Relaxed structures from a DFT study of H at the Σ7 (321)[-111] symmetric tilt grain boundary in fcc Rh

They can include metastable forms and reference structures, such as a clean host or a free molecule. Learned potentials proposed many of the starting structures, and made any amorphous part.

A slab (1 H and 143 Rh atoms, net moment 11.2 μB), relaxed in r2SCAN with the first 24 atoms held:
144
Lattice="8.7772 -4.1051 0 2.1943 8.2103 0 0 0 36.84" pbc="T T F"
Rh 3.808 -0.15 16.514
Rh 1.614 3.955 16.514
Rh 8.196 3.955 16.514
Rh 6.025 -1.67 17.04
Rh 3.83 2.435 17.04
Rh 10.413 2.435 17.04
Rh 8.342 -2.913 17.57
Rh 6.148 1.192 17.57
Rh 3.953 5.297 17.57
Rh 1.571 -0.426 17.893
Rh 8.153 -0.427 17.893
Rh 5.959 3.678 17.893
Rh 4.862 -0.426 18.942
Rh 2.667 3.678 18.942
Rh 9.25 3.678 18.942
Rh 2.856 1.192 19.265
Rh 9.439 1.192 19.265
Rh 7.245 5.297 19.265
Rh 9.316 -1.67 19.795
Rh 7.122 2.435 19.795
Rh 4.927 6.54 19.795
Rh 0.517 -0.15 20.321
Rh 7.099 -0.15 20.321
Rh 4.905 3.955 20.321
Rh 1.697 0.467 6.492
Rh 8.28 0.467 6.492
Rh 6.085 4.572 6.492
Rh 3.847 -1.025 6.951
Rh 1.652 3.08 6.951
Rh 8.235 3.08 6.951
Rh 6.038 -2.503 7.414
Rh 3.844 1.602 7.414
Rh 1.649 5.707 7.414
Rh 6.043 0.14 7.868
Rh 3.848 4.245 7.868
Rh 10.431 4.245 7.868
Rh 8.214 -1.349 8.345
Rh 6.02 2.756 8.345
Rh 3.826 6.862 8.345
Rh 1.636 1.313 8.91
Rh 8.219 1.313 8.911
Rh 6.025 5.418 8.91
Rh 3.849 -0.137 9.418
Rh 1.655 3.968 9.418
Rh 8.238 3.968 9.418
Rh 6.048 -1.598 9.921
Rh 3.853 2.507 9.921
Rh 10.436 2.507 9.921
Rh 8.238 -3.061 10.416
Rh 6.044 1.044 10.416
Rh 3.849 5.149 10.416
Rh 1.642 -0.428 10.938
Rh 8.225 -0.428 10.938
Rh 6.031 3.677 10.938
Rh 1.642 2.211 11.424
Rh 8.225 2.211 11.424
Rh 6.031 6.316 11.424
Rh 3.842 0.738 11.919
Rh 1.648 4.844 11.919
Rh 8.231 4.844 11.919
Rh 6.029 -0.746 12.453
Rh 3.835 3.359 12.453
Rh 10.418 3.359 12.453
Rh 8.235 -2.212 12.944
Rh 6.04 1.893 12.944
Rh 3.846 5.998 12.944
Rh 1.652 0.436 13.453
Rh 8.235 0.436 13.453
Rh 6.04 4.541 13.453
Rh 3.846 -1.023 13.973
Rh 1.652 3.082 13.972
Rh 8.235 3.082 13.972
Rh 6.037 -2.489 14.482
Rh 3.843 1.617 14.482
Rh 1.649 5.722 14.482
Rh 6.024 0.14 15.004
Rh 3.83 4.246 15.003
Rh 10.412 4.245 15.004
Rh 8.221 -1.332 15.466
Rh 6.027 2.773 15.466
Rh 3.832 6.878 15.466
Rh 1.653 1.333 15.986
Rh 8.236 1.332 15.987
Rh 6.041 5.438 15.987
Rh 7.139 -2.772 20.847
Rh 4.943 1.333 20.848
Rh 2.75 5.437 20.851
Rh 4.928 -1.331 21.368
Rh 2.736 2.775 21.369
Rh 9.319 2.774 21.368
Rh 2.732 0.143 21.832
Rh 9.315 0.14 21.831
Rh 7.12 4.247 21.829
Rh 7.133 1.618 22.349
Rh 0.552 1.617 22.35
Rh 4.941 5.727 22.357
Rh 7.138 -1.022 22.859
Rh 4.942 3.084 22.862
Rh 2.749 7.186 22.874
Rh 4.943 0.438 23.38
Rh 2.748 4.541 23.385
Rh 9.331 4.542 23.38
Rh 4.942 -2.211 23.889
Rh 2.747 1.896 23.891
Rh 9.326 1.89 23.887
Rh 2.739 -0.738 24.396
Rh 9.324 -0.742 24.386
Rh 7.123 3.36 24.378
Rh 0.551 0.744 24.923
Rh 7.131 0.741 24.908
Rh 4.939 4.847 24.915
Rh 7.13 -1.894 25.403
Rh 4.931 2.216 25.412
Rh 2.737 6.316 25.402
Rh 4.941 -0.422 25.898
Rh 2.739 3.684 25.907
Rh 9.322 3.676 25.886
Rh 2.748 1.041 26.418
Rh 9.339 1.044 26.423
Rh 7.137 5.149 26.411
Rh 9.342 -1.591 26.913
Rh 7.148 2.507 26.908
Rh 4.943 6.61 26.922
Rh 0.56 -0.142 27.414
Rh 7.123 -0.147 27.406
Rh 4.933 3.975 27.424
Rh 7.121 -2.796 27.912
Rh 4.922 1.316 27.92
Rh 2.733 5.409 27.982
Rh 4.923 -1.35 28.48
Rh 2.772 2.8 28.502
Rh 9.325 2.759 28.469
Rh 9.31 0.156 28.944
Rh 2.759 0.136 28.97
Rh 7.144 4.253 28.964
Rh 7.144 1.599 29.412
Rh 4.924 5.694 29.4
Rh 0.546 1.607 29.45
Rh 2.77 7.233 29.847
Rh 7.111 -1.029 29.878
H 1.601 3.035 29.864
Rh 5.015 3.068 29.859
Rh 4.987 0.468 30.334
Rh 9.366 4.576 30.332

A slab (1 H and 144 Rh atoms, net moment 11.4 μB), relaxed in r2SCAN with the first 24 atoms held:
145
Lattice="8.7772 -4.1051 0 2.1943 8.2103 0 0 0 36.84" pbc="T T F"
Rh 3.808 -0.15 16.514
Rh 1.614 3.955 16.514
Rh 8.196 3.955 16.514
Rh 6.025 -1.67 17.04
Rh 3.83 2.435 17.04
Rh 10.413 2.435 17.04
Rh 8.342 -2.913 17.57
Rh 6.148 1.192 17.57
Rh 3.953 5.297 17.57
Rh 1.571 -0.426 17.893
Rh 8.153 -0.427 17.893
Rh 5.959 3.678 17.893
Rh 4.862 -0.426 18.942
Rh 2.667 3.678 18.942
Rh 9.25 3.678 18.942
Rh 2.856 1.192 19.265
Rh 9.439 1.192 19.265
Rh 7.245 5.297 19.265
Rh 9.316 -1.67 19.795
Rh 7.122 2.435 19.795
Rh 4.927 6.54 19.795
Rh 0.517 -0.15 20.321
Rh 7.099 -0.15 20.321
Rh 4.905 3.955 20.321
H 1.223 1.94 5.669
Rh 1.714 0.467 6.489
Rh 8.26 0.483 6.487
Rh 6.085 4.574 6.493
Rh 3.851 -1.031 6.95
Rh 1.647 3.095 6.914
Rh 8.232 3.082 6.953
Rh 6.04 -2.506 7.417
Rh 3.849 1.604 7.415
Rh 1.642 5.698 7.415
Rh 6.04 0.143 7.868
Rh 3.847 4.249 7.878
Rh 10.43 4.245 7.874
Rh 8.21 -1.341 8.347
Rh 6.017 2.758 8.345
Rh 3.818 6.852 8.335
Rh 1.635 1.315 8.896
Rh 8.219 1.312 8.911
Rh 6.022 5.419 8.911
Rh 3.849 -0.137 9.415
Rh 1.653 3.966 9.419
Rh 8.239 3.968 9.418
Rh 6.048 -1.597 9.919
Rh 3.853 2.506 9.92
Rh 10.437 2.504 9.917
Rh 8.239 -3.059 10.416
Rh 6.043 1.044 10.417
Rh 3.846 5.138 10.428
Rh 1.641 -0.429 10.929
Rh 8.226 -0.426 10.939
Rh 6.031 3.677 10.939
Rh 1.642 2.211 11.417
Rh 8.225 2.211 11.425
Rh 6.029 6.317 11.423
Rh 3.841 0.737 11.917
Rh 1.646 4.848 11.932
Rh 8.23 4.844 11.918
Rh 6.028 -0.746 12.453
Rh 3.833 3.358 12.454
Rh 10.418 3.361 12.451
Rh 8.235 -2.212 12.942
Rh 6.039 1.892 12.945
Rh 3.847 6 12.945
Rh 1.651 0.436 13.449
Rh 8.233 0.435 13.454
Rh 6.04 4.542 13.453
Rh 3.846 -1.022 13.973
Rh 1.651 3.08 13.974
Rh 8.234 3.082 13.972
Rh 6.037 -2.488 14.482
Rh 3.843 1.617 14.48
Rh 1.649 5.722 14.48
Rh 6.023 0.141 15.004
Rh 3.829 4.245 15.005
Rh 10.412 4.247 15.003
Rh 8.221 -1.333 15.466
Rh 6.027 2.773 15.466
Rh 3.832 6.878 15.467
Rh 1.653 1.333 15.986
Rh 8.236 1.333 15.987
Rh 6.041 5.438 15.987
Rh 7.139 -2.773 20.848
Rh 4.944 1.333 20.848
Rh 2.75 5.438 20.848
Rh 4.929 -1.332 21.369
Rh 2.735 2.773 21.369
Rh 9.318 2.773 21.369
Rh 2.732 0.141 21.832
Rh 9.315 0.14 21.831
Rh 7.121 4.246 21.831
Rh 0.552 1.617 22.353
Rh 7.134 1.617 22.353
Rh 4.94 5.722 22.353
Rh 7.137 -1.023 22.863
Rh 4.943 3.082 22.863
Rh 2.749 7.187 22.863
Rh 4.943 0.436 23.382
Rh 2.749 4.541 23.382
Rh 9.332 4.541 23.382
Rh 4.943 -2.212 23.891
Rh 2.748 1.893 23.891
Rh 9.331 1.893 23.891
Rh 2.737 -0.746 24.382
Rh 9.32 -0.746 24.382
Rh 7.126 3.359 24.382
Rh 0.55 0.739 24.916
Rh 7.133 0.739 24.916
Rh 4.939 4.844 24.916
Rh 7.128 -1.894 25.411
Rh 4.933 2.211 25.411
Rh 2.739 6.316 25.411
Rh 4.933 -0.428 25.897
Rh 2.739 3.677 25.897
Rh 9.322 3.677 25.897
Rh 2.752 1.044 26.419
Rh 9.334 1.044 26.419
Rh 7.14 5.149 26.419
Rh 9.339 -1.598 26.914
Rh 7.144 2.508 26.914
Rh 4.95 6.613 26.914
Rh 0.558 -0.137 27.417
Rh 7.14 -0.137 27.417
Rh 4.946 3.968 27.417
Rh 7.121 -2.792 27.925
Rh 4.927 1.313 27.925
Rh 2.733 5.418 27.925
Rh 4.922 -1.348 28.491
Rh 2.728 2.757 28.491
Rh 9.311 2.757 28.491
Rh 2.751 0.14 28.967
Rh 9.333 0.14 28.967
Rh 7.139 4.245 28.967
Rh 0.551 1.603 29.421
Rh 7.134 1.603 29.421
Rh 4.94 5.708 29.421
Rh 7.138 -1.025 29.884
Rh 4.943 3.08 29.884
Rh 2.749 7.185 29.884
Rh 4.988 0.467 30.343
Rh 2.793 4.572 30.343
Rh 9.376 4.572 30.343

A slab (1 H and 143 Rh atoms, net moment 1.7 μB), relaxed in r2SCAN with the first 24 atoms held:
144
Lattice="8.7772 -4.1051 0 2.1943 8.2103 0 0 0 36.84" pbc="T T F"
Rh 3.808 -0.15 16.514
Rh 1.614 3.955 16.514
Rh 8.196 3.955 16.514
Rh 6.025 -1.67 17.04
Rh 3.83 2.435 17.04
Rh 10.413 2.435 17.04
Rh 8.342 -2.913 17.57
Rh 6.148 1.192 17.57
Rh 3.953 5.297 17.57
Rh 1.571 -0.426 17.893
Rh 8.153 -0.427 17.893
Rh 5.959 3.678 17.893
Rh 4.862 -0.426 18.942
Rh 2.667 3.678 18.942
Rh 9.25 3.678 18.942
Rh 2.856 1.192 19.265
Rh 9.439 1.192 19.265
Rh 7.245 5.297 19.265
Rh 9.316 -1.67 19.795
Rh 7.122 2.435 19.795
Rh 4.927 6.54 19.795
Rh 0.517 -0.15 20.321
Rh 7.099 -0.15 20.321
Rh 4.905 3.955 20.321
Rh 1.696 0.467 6.492
Rh 8.278 0.467 6.492
Rh 6.084 4.572 6.492
Rh 3.845 -1.025 6.95
Rh 1.651 3.08 6.95
Rh 8.234 3.08 6.95
Rh 6.037 -2.502 7.414
Rh 3.842 1.603 7.414
Rh 1.648 5.708 7.414
Rh 6.041 0.14 7.868
Rh 3.847 4.245 7.868
Rh 10.43 4.245 7.868
Rh 8.213 -1.348 8.344
Rh 6.019 2.757 8.344
Rh 3.825 6.862 8.344
Rh 1.635 1.313 8.91
Rh 8.218 1.313 8.91
Rh 6.023 5.418 8.91
Rh 3.848 -0.137 9.418
Rh 1.654 3.969 9.418
Rh 8.237 3.968 9.418
Rh 6.047 -1.597 9.921
Rh 3.852 2.508 9.921
Rh 10.435 2.508 9.921
Rh 8.237 -3.061 10.416
Rh 6.042 1.044 10.416
Rh 3.848 5.149 10.416
Rh 1.641 -0.428 10.938
Rh 8.224 -0.428 10.938
Rh 6.03 3.678 10.938
Rh 1.641 2.211 11.424
Rh 8.224 2.211 11.424
Rh 6.03 6.316 11.424
Rh 3.841 0.739 11.919
Rh 1.647 4.844 11.919
Rh 8.23 4.844 11.919
Rh 6.028 -0.746 12.453
Rh 3.834 3.36 12.453
Rh 10.417 3.359 12.453
Rh 8.234 -2.212 12.944
Rh 6.04 1.893 12.944
Rh 3.845 5.998 12.944
Rh 1.651 0.436 13.453
Rh 8.234 0.436 13.453
Rh 6.04 4.541 13.453
Rh 3.846 -1.023 13.972
Rh 1.652 3.082 13.972
Rh 8.234 3.082 13.972
Rh 6.037 -2.489 14.482
Rh 3.843 1.617 14.482
Rh 1.648 5.722 14.482
Rh 6.023 0.14 15.004
Rh 3.829 4.246 15.003
Rh 10.412 4.246 15.003
Rh 8.221 -1.332 15.466
Rh 6.027 2.773 15.466
Rh 3.832 6.878 15.466
Rh 1.653 1.333 15.986
Rh 8.236 1.333 15.987
Rh 6.041 5.438 15.987
Rh 7.139 -2.772 20.846
Rh 4.945 1.334 20.847
Rh 2.75 5.438 20.847
Rh 4.928 -1.332 21.368
Rh 2.737 2.775 21.368
Rh 9.32 2.774 21.366
Rh 2.733 0.141 21.834
Rh 9.316 0.141 21.829
Rh 7.12 4.247 21.831
Rh 0.553 1.616 22.347
Rh 7.135 1.619 22.349
Rh 4.941 5.722 22.355
Rh 7.138 -1.023 22.858
Rh 4.943 3.084 22.865
Rh 2.747 7.181 22.873
Rh 4.945 0.439 23.379
Rh 2.749 4.538 23.385
Rh 9.331 4.538 23.378
Rh 4.941 -2.212 23.889
Rh 2.749 1.896 23.891
Rh 9.327 1.887 23.889
Rh 2.738 -0.734 24.384
Rh 9.323 -0.745 24.378
Rh 7.125 3.358 24.38
Rh 0.551 0.74 24.916
Rh 7.132 0.739 24.908
Rh 4.939 4.847 24.919
Rh 7.131 -1.9 25.4
Rh 4.935 2.214 25.416
Rh 2.741 6.316 25.405
Rh 4.943 -0.433 25.889
Rh 2.744 3.684 25.904
Rh 9.325 3.672 25.886
Rh 2.752 1.035 26.418
Rh 9.341 1.044 26.422
Rh 7.139 5.145 26.416
Rh 9.343 -1.595 26.898
Rh 7.15 2.505 26.913
Rh 4.944 6.606 26.916
Rh 0.563 -0.149 27.412
Rh 7.125 -0.148 27.404
Rh 4.938 3.977 27.436
Rh 7.123 -2.802 27.913
Rh 4.92 1.308 27.915
Rh 2.729 5.397 27.992
Rh 4.924 -1.349 28.474
Rh 2.742 2.791 28.473
Rh 9.327 2.753 28.478
Rh 9.323 0.119 28.91
Rh 2.756 0.142 28.971
Rh 7.15 4.246 28.964
Rh 0.56 1.623 29.395
Rh 7.15 1.59 29.413
Rh 4.919 5.705 29.435
Rh 7.138 -1.029 29.873
Rh 4.993 3.054 29.879
Rh 2.769 7.248 29.85
Rh 4.994 0.455 30.328
Rh 9.381 4.587 30.335
H 4.467 4.547 30.641

A slab (1 H and 144 Rh atoms, net moment 1.3 μB), relaxed in r2SCAN with the first 24 atoms held:
145
Lattice="8.7772 -4.1051 0 2.1943 8.2103 0 0 0 36.84" pbc="T T F"
Rh 3.808 -0.15 16.514
Rh 1.614 3.955 16.514
Rh 8.196 3.955 16.514
Rh 6.025 -1.67 17.04
Rh 3.83 2.435 17.04
Rh 10.413 2.435 17.04
Rh 8.342 -2.913 17.57
Rh 6.148 1.192 17.57
Rh 3.953 5.297 17.57
Rh 1.571 -0.426 17.893
Rh 8.153 -0.427 17.893
Rh 5.959 3.678 17.893
Rh 4.862 -0.426 18.942
Rh 2.667 3.678 18.942
Rh 9.25 3.678 18.942
Rh 2.856 1.192 19.265
Rh 9.439 1.192 19.265
Rh 7.245 5.297 19.265
Rh 9.316 -1.67 19.795
Rh 7.122 2.435 19.795
Rh 4.927 6.54 19.795
Rh 0.517 -0.15 20.321
Rh 7.099 -0.15 20.321
Rh 4.905 3.955 20.321
H 1.223 1.94 5.669
Rh 1.714 0.467 6.489
Rh 8.26 0.483 6.487
Rh 6.085 4.574 6.493
Rh 3.851 -1.031 6.95
Rh 1.647 3.095 6.914
Rh 8.232 3.082 6.953
Rh 6.04 -2.506 7.417
Rh 3.849 1.604 7.415
Rh 1.642 5.698 7.415
Rh 6.04 0.143 7.868
Rh 3.847 4.249 7.878
Rh 10.43 4.245 7.874
Rh 8.21 -1.341 8.347
Rh 6.017 2.758 8.345
Rh 3.818 6.852 8.335
Rh 1.635 1.315 8.896
Rh 8.219 1.312 8.911
Rh 6.022 5.419 8.911
Rh 3.849 -0.137 9.415
Rh 1.653 3.966 9.419
Rh 8.239 3.968 9.418
Rh 6.048 -1.597 9.919
Rh 3.853 2.506 9.92
Rh 10.437 2.504 9.917
Rh 8.239 -3.059 10.416
Rh 6.043 1.044 10.417
Rh 3.846 5.138 10.428
Rh 1.641 -0.429 10.929
Rh 8.226 -0.426 10.939
Rh 6.031 3.677 10.939
Rh 1.642 2.211 11.417
Rh 8.225 2.211 11.425
Rh 6.029 6.317 11.423
Rh 3.841 0.737 11.917
Rh 1.646 4.848 11.932
Rh 8.23 4.844 11.918
Rh 6.028 -0.746 12.453
Rh 3.833 3.358 12.454
Rh 10.418 3.361 12.451
Rh 8.235 -2.212 12.942
Rh 6.039 1.892 12.945
Rh 3.847 6 12.945
Rh 1.651 0.436 13.449
Rh 8.233 0.435 13.454
Rh 6.04 4.542 13.453
Rh 3.846 -1.022 13.973
Rh 1.651 3.08 13.974
Rh 8.234 3.082 13.972
Rh 6.037 -2.488 14.482
Rh 3.843 1.617 14.48
Rh 1.649 5.722 14.48
Rh 6.023 0.141 15.004
Rh 3.829 4.245 15.005
Rh 10.412 4.247 15.003
Rh 8.221 -1.333 15.466
Rh 6.027 2.773 15.466
Rh 3.832 6.878 15.467
Rh 1.653 1.333 15.986
Rh 8.236 1.333 15.987
Rh 6.041 5.438 15.987
Rh 7.139 -2.773 20.848
Rh 4.944 1.333 20.848
Rh 2.75 5.438 20.848
Rh 4.929 -1.332 21.369
Rh 2.735 2.773 21.369
Rh 9.318 2.773 21.369
Rh 2.732 0.141 21.832
Rh 9.315 0.14 21.831
Rh 7.121 4.246 21.831
Rh 0.552 1.617 22.353
Rh 7.134 1.617 22.353
Rh 4.94 5.722 22.353
Rh 7.137 -1.023 22.863
Rh 4.943 3.082 22.863
Rh 2.749 7.187 22.863
Rh 4.943 0.436 23.382
Rh 2.749 4.541 23.382
Rh 9.332 4.541 23.382
Rh 4.943 -2.212 23.891
Rh 2.748 1.893 23.891
Rh 9.331 1.893 23.891
Rh 2.737 -0.746 24.382
Rh 9.32 -0.746 24.382
Rh 7.126 3.359 24.382
Rh 0.55 0.739 24.916
Rh 7.133 0.739 24.916
Rh 4.939 4.844 24.916
Rh 7.128 -1.894 25.411
Rh 4.933 2.211 25.411
Rh 2.739 6.316 25.411
Rh 4.933 -0.428 25.897
Rh 2.739 3.677 25.897
Rh 9.322 3.677 25.897
Rh 2.752 1.044 26.419
Rh 9.334 1.044 26.419
Rh 7.14 5.149 26.419
Rh 9.339 -1.598 26.914
Rh 7.144 2.508 26.914
Rh 4.95 6.613 26.914
Rh 0.558 -0.137 27.417
Rh 7.14 -0.137 27.417
Rh 4.946 3.968 27.417
Rh 7.121 -2.792 27.925
Rh 4.927 1.313 27.925
Rh 2.733 5.418 27.925
Rh 4.922 -1.348 28.491
Rh 2.728 2.757 28.491
Rh 9.311 2.757 28.491
Rh 2.751 0.14 28.967
Rh 9.333 0.14 28.967
Rh 7.139 4.245 28.967
Rh 0.551 1.603 29.421
Rh 7.134 1.603 29.421
Rh 4.94 5.708 29.421
Rh 7.138 -1.025 29.884
Rh 4.943 3.08 29.884
Rh 2.749 7.185 29.884
Rh 4.988 0.467 30.343
Rh 2.793 4.572 30.343
Rh 9.376 4.572 30.343

A slab (1 H and 144 Rh atoms, net moment 0.7 μB), relaxed in r2SCAN with the first 24 atoms held:
145
Lattice="8.7772 -4.1051 0 2.1943 8.2103 0 0 0 36.84" pbc="T T F"
Rh 3.808 -0.15 16.514
Rh 1.614 3.955 16.514
Rh 8.196 3.955 16.514
Rh 6.025 -1.67 17.04
Rh 3.83 2.435 17.04
Rh 10.413 2.435 17.04
Rh 8.342 -2.913 17.57
Rh 6.148 1.192 17.57
Rh 3.953 5.297 17.57
Rh 1.571 -0.426 17.893
Rh 8.153 -0.427 17.893
Rh 5.959 3.678 17.893
Rh 4.862 -0.426 18.942
Rh 2.667 3.678 18.942
Rh 9.25 3.678 18.942
Rh 2.856 1.192 19.265
Rh 9.439 1.192 19.265
Rh 7.245 5.297 19.265
Rh 9.316 -1.67 19.795
Rh 7.122 2.435 19.795
Rh 4.927 6.54 19.795
Rh 0.517 -0.15 20.321
Rh 7.099 -0.15 20.321
Rh 4.905 3.955 20.321
Rh 1.696 0.467 6.492
Rh 8.279 0.467 6.492
Rh 6.084 4.572 6.492
Rh 3.846 -1.025 6.95
Rh 1.651 3.08 6.95
Rh 8.234 3.08 6.95
Rh 6.037 -2.502 7.414
Rh 3.843 1.603 7.414
Rh 1.648 5.708 7.414
Rh 6.042 0.14 7.868
Rh 3.847 4.245 7.868
Rh 10.43 4.245 7.868
Rh 8.213 -1.348 8.344
Rh 6.019 2.757 8.344
Rh 3.825 6.862 8.344
Rh 1.635 1.313 8.91
Rh 8.218 1.313 8.91
Rh 6.024 5.418 8.91
Rh 3.849 -0.137 9.418
Rh 1.654 3.968 9.418
Rh 8.237 3.968 9.418
Rh 6.047 -1.597 9.921
Rh 3.853 2.508 9.921
Rh 10.435 2.508 9.921
Rh 8.237 -3.061 10.416
Rh 6.043 1.044 10.416
Rh 3.848 5.149 10.416
Rh 1.642 -0.428 10.938
Rh 8.224 -0.428 10.938
Rh 6.03 3.677 10.938
Rh 1.642 2.211 11.424
Rh 8.225 2.211 11.424
Rh 6.03 6.316 11.424
Rh 3.842 0.739 11.919
Rh 1.647 4.844 11.919
Rh 8.23 4.844 11.919
Rh 6.028 -0.746 12.453
Rh 3.834 3.36 12.453
Rh 10.417 3.359 12.453
Rh 8.234 -2.212 12.944
Rh 6.04 1.893 12.944
Rh 3.845 5.998 12.944
Rh 1.651 0.436 13.453
Rh 8.234 0.436 13.453
Rh 6.04 4.541 13.453
Rh 3.846 -1.023 13.972
Rh 1.652 3.082 13.972
Rh 8.234 3.082 13.972
Rh 6.037 -2.488 14.482
Rh 3.843 1.617 14.482
Rh 1.649 5.722 14.482
Rh 6.024 0.141 15.003
Rh 3.829 4.246 15.004
Rh 10.412 4.246 15.004
Rh 8.221 -1.332 15.466
Rh 6.026 2.773 15.466
Rh 3.832 6.878 15.466
Rh 1.653 1.333 15.987
Rh 8.236 1.333 15.987
Rh 6.041 5.438 15.987
Rh 7.139 -2.773 20.849
Rh 4.944 1.333 20.848
Rh 2.75 5.437 20.848
Rh 4.93 -1.332 21.369
Rh 2.734 2.772 21.369
Rh 9.317 2.772 21.369
Rh 2.732 0.141 21.831
Rh 9.315 0.14 21.83
Rh 7.121 4.246 21.831
Rh 0.551 1.614 22.358
Rh 7.135 1.616 22.354
Rh 4.94 5.722 22.352
Rh 7.137 -1.024 22.866
Rh 4.944 3.083 22.862
Rh 2.748 7.186 22.862
Rh 4.943 0.437 23.382
Rh 2.748 4.541 23.381
Rh 9.33 4.539 23.381
Rh 4.941 -2.212 23.89
Rh 2.749 1.895 23.891
Rh 9.332 1.892 23.892
Rh 2.737 -0.746 24.38
Rh 9.321 -0.744 24.381
Rh 7.126 3.36 24.384
Rh 0.552 0.74 24.912
Rh 7.134 0.741 24.918
Rh 4.938 4.844 24.915
Rh 7.127 -1.892 25.405
Rh 4.934 2.212 25.411
Rh 2.738 6.314 25.413
Rh 4.933 -0.427 25.895
Rh 2.738 3.675 25.895
Rh 9.324 3.679 25.897
Rh 2.753 1.043 26.418
Rh 9.336 1.045 26.424
Rh 7.139 5.151 26.418
Rh 9.337 -1.602 26.917
Rh 7.146 2.511 26.919
Rh 4.949 6.613 26.912
Rh 0.557 -0.136 27.413
Rh 7.14 -0.136 27.417
Rh 4.943 3.97 27.417
Rh 7.121 -2.79 27.912
Rh 4.928 1.313 27.924
Rh 2.729 5.418 27.93
Rh 4.921 -1.348 28.489
Rh 2.728 2.756 28.491
Rh 9.318 2.768 28.486
Rh 2.751 0.145 28.962
Rh 9.331 0.14 28.967
Rh 7.143 4.251 28.967
Rh 0.543 1.607 29.412
Rh 7.136 1.604 29.418
Rh 4.934 5.709 29.419
Rh 7.135 -1.026 29.883
Rh 4.947 3.079 29.882
Rh 2.781 7.167 29.917
Rh 4.991 0.468 30.342
Rh 2.795 4.552 30.348
Rh 9.339 4.591 30.376
H 10.516 3.59 31.194
